Relaxed structures: HgZnGaBi2

In HgZnGaBi2, every Bi atom was replaced by P or Sb. Each began in the structure of HgZnGaBi2, and the atoms and the lattice relaxed within its symmetry.

HgZnGaBi2 (P2/m), unstable to distortion according to a learned potential, relaxed in PBE (VASP):
{"group": "P2/m", "cell": {"a": 4.475, "b": 4.327, "c": 7.77, "beta": 106.13}, "sites": [["Bi", "2n", 0.1304, 0.5, 0.8286], ["Ga", "1c", 0, 0, 0.5], ["Hg", "1h", 0.5, 0.5, 0.5], ["Zn", "1d", 0.5, 0, 0]]}

HgZnGaP2 (P2/m), unstable to distortion according to a learned potential, relaxed in PBE (VASP):
{"group": "P2/m", "cell": {"a": 5.289, "b": 3.494, "c": 5.444, "beta": 104.82}, "sites": [["Ga", "1c", 0, 0, 0.5], ["Hg", "1h", 0.5, 0.5, 0.5], ["P", "2n", 0.1385, 0.5, 0.8807], ["Zn", "1d", 0.5, 0, 0]]}

HgZnGaSb2 (P2/m), unstable to distortion according to a learned potential, relaxed in PBE (VASP):
{"group": "P2/m", "cell": {"a": 4.436, "b": 4.248, "c": 7.407, "beta": 106.96}, "sites": [["Ga", "1c", 0, 0, 0.5], ["Hg", "1h", 0.5, 0.5, 0.5], ["Sb", "2n", 0.1284, 0.5, 0.8325], ["Zn", "1d", 0.5, 0, 0]]}

HgZnGaSb2 (P2/m), held on the lattice of HgZnGaBi2, relaxed in PBE (VASP):
{"group": "P2/m", "cell": {"a": 4.476, "b": 4.326, "c": 7.77, "beta": 106.13}, "sites": [["Ga", "1c", 0, 0, 0.5], ["Hg", "1h", 0.5, 0.5, 0.5], ["Sb", "2n", 0.1359, 0.5, 0.8422], ["Zn", "1d", 0.5, 0, 0]]}
